Relaxed structures: P63/mmc LiNbO2(0001) on Pbam Bi2Al4O9(010)

12 cells of LiNbO2(0001) on 2 of Bi2Al4O9(010), with [2-1-10] along [001]; the film is strained by +2.3% and −2.0% in the plane and +0.1% along its normal. The learned potential PET-MAD placed the film on the substrate, for up to three pairs of terminations. DFT then relaxed up to 6 Å on each side of the interface, with the rest of the substrate held and the rest of the film rigid, and the same atoms of each slab alone.

The interface (40 Al, 20 Bi, 48 Li, 48 Nb and 186 O atoms), relaxed in r2SCAN+rVV10:
342
Lattice="5.6766 0 0 0 15.3909 0 0 0 56" pbc="T T F"
Bi 5.572 1.95 6.63
Bi 5.572 9.645 6.63
O 1.671 2.85 6.877
O 1.671 10.545 6.877
O 4.438 3.17 7.804
O 4.438 10.865 7.804
Al 2.818 2.617 8.162
Al 2.818 10.312 8.162
O 0.07 0.734 8.387
O 2.887 0.828 8.45
O 0.07 8.429 8.387
O 2.887 8.524 8.45
Al 1.49 7.62 9.316
Al 4.265 7.638 9.324
Al 1.49 15.315 9.316
Al 4.265 15.334 9.324
O 2.351 3.442 9.632
O 2.351 11.138 9.632
O 2.864 6.432 9.693
O 2.864 14.128 9.693
O 0.027 6.534 9.777
O 0.027 14.229 9.777
Bi 0.128 2.687 10.519
Al 2.767 4.877 10.534
Bi 0.128 10.382 10.519
Al 2.767 12.573 10.534
O 1.446 0.922 10.87
O 4.269 0.934 10.862
O 1.446 8.617 10.87
O 4.269 8.629 10.862
O 4.231 4.781 11.56
O 4.231 12.477 11.56
O 1.386 4.856 11.651
O 1.386 12.552 11.651
Al 2.868 1.151 11.945
Bi 5.615 6.415 11.918
Al 2.868 8.847 11.945
Bi 5.615 14.111 11.918
O 2.83 2.782 12.572
O 2.83 10.477 12.572
O 0 2.746 12.706
O 0 10.442 12.706
O 2.838 0 13.261
Al 1.477 3.848 13.261
Al 4.199 3.848 13.261
O 2.838 7.695 13.261
Al 1.477 11.543 13.261
Al 4.199 11.543 13.261
O 0 4.949 13.815
O 0 12.645 13.815
O 2.838 4.905 13.966
O 2.838 12.601 13.966
Bi 0 1.285 14.598
Al 2.838 6.551 14.574
Bi 0 8.98 14.598
Al 2.838 14.246 14.574
O 1.421 2.874 14.93
O 4.256 2.874 14.93
O 1.421 10.569 14.93
O 4.256 10.569 14.93
O 1.421 6.722 15.641
O 4.256 6.722 15.641
O 1.421 14.417 15.641
O 4.256 14.417 15.641
Al 2.838 2.703 15.998
Bi 0 5.132 15.974
Al 2.838 10.398 15.998
Bi 0 12.828 15.974
O 2.838 1.058 16.605
O 2.838 8.753 16.605
O 0 1.102 16.757
O 0 8.797 16.757
Al 1.477 0 17.311
Al 4.199 0 17.311
O 2.838 3.848 17.311
Al 1.477 7.695 17.311
Al 4.199 7.695 17.311
O 2.838 11.543 17.311
O 0 6.594 17.866
O 0 14.289 17.866
O 2.838 6.638 18.017
O 2.838 14.333 18.017
Bi 0 2.563 18.649
Al 2.838 4.992 18.625
Bi 0 10.259 18.649
Al 2.838 12.688 18.625
O 1.421 0.974 18.981
O 4.256 0.974 18.981
O 1.421 8.669 18.981
O 4.256 8.669 18.981
O 1.421 4.821 19.692
O 4.256 4.821 19.692
O 1.421 12.517 19.692
O 4.256 12.517 19.692
Al 2.838 1.145 20.049
Bi 0 6.411 20.025
Al 2.838 8.84 20.049
Bi 0 14.106 20.025
O 2.838 2.79 20.656
O 2.838 10.486 20.656
O 0 2.746 20.808
O 0 10.442 20.808
O 2.838 0 21.362
Al 1.477 3.848 21.362
Al 4.199 3.848 21.362
O 2.838 7.695 21.362
Al 1.477 11.543 21.362
Al 4.199 11.543 21.362
O 0 12.644 21.946
O 0 4.946 21.968
O 2.838 12.594 22.041
O 2.838 4.905 22.052
Al 2.838 14.22 22.637
Bi 0 1.32 22.735
Al 2.839 6.537 22.658
Bi 0 9.021 22.735
O 1.425 2.879 23.038
O 4.251 2.879 23.038
O 1.429 10.582 23.038
O 4.248 10.582 23.038
O 1.428 6.737 23.744
O 4.25 6.737 23.744
O 1.434 14.413 23.713
O 4.242 14.413 23.714
Al 2.838 2.791 24.127
Bi 0 5.089 24.125
Al 2.839 10.51 24.138
Bi 5.676 12.751 24.115
O 0 1.141 24.923
O 2.838 1.176 24.881
O 0 8.861 24.889
O 2.838 8.902 24.896
O 2.838 4.175 25.152
O 2.841 11.892 25.176
Al 1.446 7.72 25.307
Al 4.231 7.72 25.306
Al 1.446 15.371 25.266
Al 4.23 15.371 25.267
O 0 14.378 25.955
O 0 6.809 26.086
O 2.839 6.859 26.218
O 2.838 14.548 26.246
Al 2.838 5.102 26.619
Al 2.839 12.773 26.677
O 1.437 4.746 27.66
O 4.241 4.745 27.66
O 1.456 12.391 27.723
O 4.222 12.391 27.724
Bi 0.001 13.808 28.176
Li 0 3.601 28.348
Bi 0 6.255 28.315
Li 5.671 10.989 28.981
Li 2.838 4.544 29.069
Li 2.835 11.692 29.143
Li 2.835 1.237 29.336
Li 5.673 1.183 29.42
O 5.673 2.893 30.215
O 1.425 0.396 30.252
O 4.245 0.396 30.252
O 2.835 2.931 30.273
O 1.414 5.494 30.298
O 4.255 5.494 30.299
O 5.673 8.06 30.327
O 1.412 10.679 30.285
O 4.256 10.679 30.285
O 5.673 13.161 30.326
O 2.834 8.058 30.353
O 2.834 13.19 30.366
Nb 1.418 2.097 31.613
Nb 4.251 2.097 31.613
Nb 2.835 4.65 31.628
Nb 5.673 4.641 31.589
Nb 1.421 7.219 31.592
Nb 4.248 7.219 31.592
Nb 2.834 9.76 31.57
Nb 5.673 9.766 31.586
Nb 1.422 12.33 31.636
Nb 4.247 12.33 31.635
Nb 2.835 14.89 31.597
Nb 5.673 14.903 31.614
O 1.419 0.377 32.923
O 4.25 0.377 32.923
O 2.835 2.939 32.943
O 5.673 2.94 32.928
O 1.407 5.498 32.926
O 4.262 5.498 32.926
O 2.834 8.068 32.924
O 5.673 8.066 32.921
O 1.419 10.619 32.925
O 4.25 10.619 32.925
O 5.673 13.21 32.948
O 2.835 13.213 32.953
Li 2.835 1.196 34.211
Li 5.673 1.195 34.213
Li 1.412 3.786 34.208
Li 4.257 3.786 34.208
Li 2.835 6.354 34.192
Li 5.673 6.351 34.182
Li 1.415 8.899 34.178
Li 4.254 8.899 34.178
Li 2.835 11.425 34.203
Li 5.673 11.433 34.2
Li 1.417 14.009 34.214
Li 4.253 14.009 34.214
O 1.415 2.02 35.479
O 4.254 2.02 35.479
O 2.835 4.585 35.479
O 5.673 4.585 35.479
O 1.415 7.151 35.479
O 4.254 7.151 35.479
O 2.835 9.716 35.479
O 5.673 9.716 35.479
O 1.415 12.281 35.479
O 4.254 12.281 35.479
O 2.835 14.846 35.479
O 5.673 14.846 35.479
Nb 1.416 0.319 36.803
Nb 4.254 0.319 36.803
Nb 2.835 2.884 36.803
Nb 5.673 2.884 36.803
Nb 1.416 5.449 36.803
Nb 4.254 5.449 36.803
Nb 2.835 8.014 36.803
Nb 5.673 8.014 36.803
Nb 1.416 10.58 36.803
Nb 4.254 10.58 36.803
Nb 2.835 13.145 36.803
Nb 5.673 13.145 36.803
O 1.416 2.023 38.127
O 4.254 2.023 38.127
O 2.835 4.588 38.127
O 5.673 4.588 38.127
O 1.416 7.153 38.127
O 4.254 7.153 38.127
O 2.835 9.719 38.127
O 5.673 9.719 38.127
O 1.416 12.284 38.127
O 4.254 12.284 38.127
O 2.835 14.849 38.127
O 5.673 14.849 38.127
Li 2.836 1.183 39.396
Li 5.675 1.183 39.396
Li 1.417 3.748 39.396
Li 4.256 3.748 39.396
Li 2.836 6.313 39.396
Li 5.675 6.313 39.396
Li 1.417 8.878 39.396
Li 4.256 8.878 39.396
Li 2.836 11.443 39.396
Li 5.675 11.443 39.396
Li 1.417 14.008 39.396
Li 4.256 14.008 39.396
O 1.42 0.343 40.67
O 4.258 0.343 40.67
O 0 2.909 40.67
O 2.839 2.909 40.67
O 1.42 5.474 40.67
O 4.258 5.474 40.67
O 0 8.039 40.67
O 2.839 8.039 40.67
O 1.42 10.604 40.67
O 4.258 10.604 40.67
O 0 13.169 40.67
O 2.839 13.169 40.67
Nb 1.419 2.045 41.992
Nb 4.258 2.045 41.992
Nb 0 4.61 41.992
Nb 2.838 4.61 41.992
Nb 1.419 7.175 41.992
Nb 4.258 7.175 41.992
Nb 0 9.74 41.992
Nb 2.838 9.74 41.992
Nb 1.419 12.305 41.992
Nb 4.258 12.305 41.992
Nb 0 14.87 41.992
Nb 2.838 14.87 41.992
O 1.419 0.341 43.315
O 4.257 0.341 43.315
O 0 2.906 43.315
O 2.838 2.906 43.315
O 1.419 5.471 43.315
O 4.257 5.471 43.315
O 0 8.036 43.315
O 2.838 8.036 43.315
O 1.419 10.601 43.315
O 4.257 10.601 43.315
O 0 13.166 43.315
O 2.838 13.166 43.315
Li 0.002 1.157 44.59
Li 2.84 1.157 44.59
Li 1.423 3.75 44.579
Li 4.262 3.75 44.579
Li 0.002 6.287 44.59
Li 2.84 6.287 44.59
Li 1.423 8.88 44.579
Li 4.262 8.88 44.579
Li 0.002 11.417 44.59
Li 2.84 11.417 44.59
Li 1.423 14.011 44.579
Li 4.262 14.011 44.579
O 1.417 1.983 45.819
O 4.255 1.983 45.819
O 1.417 7.114 45.819
O 4.255 7.114 45.819
O 1.417 12.244 45.819
O 4.255 12.244 45.819
O 2.836 4.591 45.856
O 5.675 4.591 45.856
O 2.836 9.721 45.856
O 5.675 9.721 45.856
O 2.836 14.851 45.856
O 5.675 14.851 45.856
Nb 2.837 2.857 47.124
Nb 5.675 2.857 47.124
Nb 2.837 7.987 47.124
Nb 5.675 7.987 47.124
Nb 2.837 13.118 47.124
Nb 5.675 13.118 47.124
Nb 1.417 0.319 47.2
Nb 4.255 0.319 47.2
Nb 1.417 5.449 47.2
Nb 4.255 5.449 47.2
Nb 1.417 10.579 47.2
Nb 4.255 10.579 47.2
O 1.417 2.038 48.441
O 4.255 2.038 48.441
O 1.417 7.168 48.441
O 4.255 7.168 48.441
O 1.417 12.298 48.441
O 4.255 12.298 48.441
O 2.837 4.537 48.517
O 5.676 4.537 48.517
O 2.837 9.667 48.517
O 5.676 9.667 48.517
O 2.837 14.797 48.517
O 5.676 14.797 48.517
Li 1.419 3.651 49.345
Li 4.257 3.651 49.345
Li 1.419 8.782 49.345
Li 4.257 8.782 49.345
Li 1.419 13.912 49.345
Li 4.257 13.912 49.345

The strained slab of P63/mmc LiNbO2(0001) alone (48 Li, 48 Nb and 96 O atoms), relaxed in r2SCAN+rVV10:
192
Lattice="5.6766 0 0 0 15.3909 0 0 0 33.6" pbc="T T F"
Li 2.833 1.303 6.795
Li 5.671 1.303 6.795
Li 2.833 6.433 6.795
Li 5.671 6.433 6.795
Li 2.833 11.563 6.795
Li 5.671 11.563 6.795
O 1.414 0.447 7.659
O 4.252 0.447 7.659
O 2.833 2.925 7.734
O 5.671 2.925 7.734
O 1.414 5.577 7.659
O 4.252 5.577 7.659
O 2.833 8.055 7.734
O 5.671 8.055 7.734
O 1.414 10.707 7.659
O 4.252 10.707 7.659
O 2.833 13.185 7.734
O 5.671 13.185 7.734
Nb 1.414 2.117 9.046
Nb 4.252 2.117 9.046
Nb 2.833 4.66 8.981
Nb 5.671 4.66 8.981
Nb 1.414 7.247 9.046
Nb 4.252 7.247 9.046
Nb 2.833 9.791 8.981
Nb 5.671 9.791 8.981
Nb 1.414 12.377 9.046
Nb 4.252 12.377 9.046
Nb 2.833 14.921 8.981
Nb 5.671 14.921 8.981
O 1.414 0.382 10.323
O 4.252 0.382 10.323
O 1.414 5.512 10.323
O 4.252 5.512 10.323
O 1.414 10.643 10.323
O 4.252 10.643 10.323
O 2.833 2.981 10.354
O 5.671 2.981 10.354
O 2.833 8.111 10.354
O 5.671 8.111 10.354
O 2.833 13.242 10.354
O 5.671 13.242 10.354
Li 2.833 1.214 11.609
Li 5.672 1.213 11.609
Li 1.414 3.805 11.601
Li 4.252 3.806 11.601
Li 2.833 6.344 11.609
Li 5.672 6.343 11.609
Li 1.414 8.935 11.601
Li 4.252 8.936 11.601
Li 2.833 11.474 11.609
Li 5.672 11.474 11.609
Li 1.414 14.066 11.601
Li 4.252 14.066 11.601
O 1.414 2.051 12.883
O 4.253 2.051 12.883
O 2.833 4.616 12.883
O 5.672 4.616 12.883
O 1.414 7.181 12.883
O 4.253 7.181 12.883
O 2.833 9.746 12.883
O 5.672 9.746 12.883
O 1.414 12.311 12.883
O 4.253 12.311 12.883
O 2.833 14.877 12.883
O 5.672 14.877 12.883
Nb 1.415 0.35 14.207
Nb 4.253 0.35 14.207
Nb 2.834 2.915 14.207
Nb 5.672 2.915 14.207
Nb 1.415 5.48 14.207
Nb 4.253 5.48 14.207
Nb 2.834 8.045 14.207
Nb 5.672 8.045 14.207
Nb 1.415 10.61 14.207
Nb 4.253 10.61 14.207
Nb 2.834 13.175 14.207
Nb 5.672 13.175 14.207
O 1.415 2.054 15.532
O 4.253 2.054 15.532
O 2.834 4.619 15.532
O 5.672 4.619 15.532
O 1.415 7.184 15.532
O 4.253 7.184 15.532
O 2.834 9.749 15.532
O 5.672 9.749 15.532
O 1.415 12.314 15.532
O 4.253 12.314 15.532
O 2.834 14.879 15.532
O 5.672 14.879 15.532
Li 2.835 1.213 16.801
Li 5.673 1.213 16.801
Li 1.416 3.779 16.801
Li 4.254 3.779 16.801
Li 2.835 6.344 16.801
Li 5.673 6.344 16.801
Li 1.416 8.909 16.801
Li 4.254 8.909 16.801
Li 2.835 11.474 16.801
Li 5.673 11.474 16.801
Li 1.416 14.039 16.801
Li 4.254 14.039 16.801
O 1.418 0.374 18.074
O 4.257 0.374 18.074
O 2.838 2.939 18.074
O 5.676 2.939 18.074
O 1.418 5.504 18.074
O 4.257 5.504 18.074
O 2.838 8.069 18.074
O 5.676 8.069 18.074
O 1.418 10.635 18.074
O 4.257 10.635 18.074
O 2.838 13.2 18.074
O 5.676 13.2 18.074
Nb 1.418 2.075 19.397
Nb 4.256 2.075 19.397
Nb 2.837 4.64 19.397
Nb 5.675 4.64 19.397
Nb 1.418 7.206 19.397
Nb 4.256 7.206 19.397
Nb 2.837 9.771 19.397
Nb 5.675 9.771 19.397
Nb 1.418 12.336 19.397
Nb 4.256 12.336 19.397
Nb 2.837 14.901 19.397
Nb 5.675 14.901 19.397
O 1.418 0.371 20.719
O 4.256 0.371 20.719
O 2.837 2.937 20.719
O 5.675 2.937 20.719
O 1.418 5.502 20.719
O 4.256 5.502 20.719
O 2.837 8.067 20.719
O 5.675 8.067 20.719
O 1.418 10.632 20.719
O 4.256 10.632 20.719
O 2.837 13.197 20.719
O 5.675 13.197 20.719
Li 0.001 1.187 21.994
Li 2.839 1.187 21.994
Li 1.422 3.781 21.984
Li 4.261 3.781 21.984
Li 0.001 6.318 21.994
Li 2.839 6.318 21.994
Li 1.422 8.911 21.984
Li 4.261 8.911 21.984
Li 0.001 11.448 21.994
Li 2.839 11.448 21.994
Li 1.422 14.041 21.984
Li 4.261 14.041 21.984
O 1.415 2.014 23.223
O 4.254 2.014 23.223
O 1.415 7.144 23.223
O 4.254 7.144 23.223
O 1.415 12.274 23.223
O 4.254 12.274 23.223
O 2.835 4.621 23.261
O 5.673 4.621 23.261
O 2.835 9.752 23.261
O 5.673 9.752 23.261
O 2.835 14.882 23.261
O 5.673 14.882 23.261
Nb 2.836 2.888 24.529
Nb 5.674 2.888 24.529
Nb 2.836 8.018 24.529
Nb 5.674 8.018 24.529
Nb 2.836 13.148 24.529
Nb 5.674 13.148 24.529
Nb 1.416 0.349 24.604
Nb 4.254 0.349 24.604
Nb 1.416 5.48 24.604
Nb 4.254 5.48 24.604
Nb 1.416 10.61 24.604
Nb 4.254 10.61 24.604
O 1.416 2.068 25.846
O 4.254 2.068 25.846
O 1.416 7.199 25.846
O 4.254 7.199 25.846
O 1.416 12.329 25.846
O 4.254 12.329 25.846
O 2.836 4.567 25.922
O 5.675 4.567 25.922
O 2.836 9.698 25.922
O 5.675 9.698 25.922
O 2.836 14.828 25.922
O 5.675 14.828 25.922
Li 1.418 3.682 26.75
Li 4.256 3.682 26.75
Li 1.418 8.812 26.75
Li 4.256 8.812 26.75
Li 1.418 13.943 26.75
Li 4.256 13.943 26.75
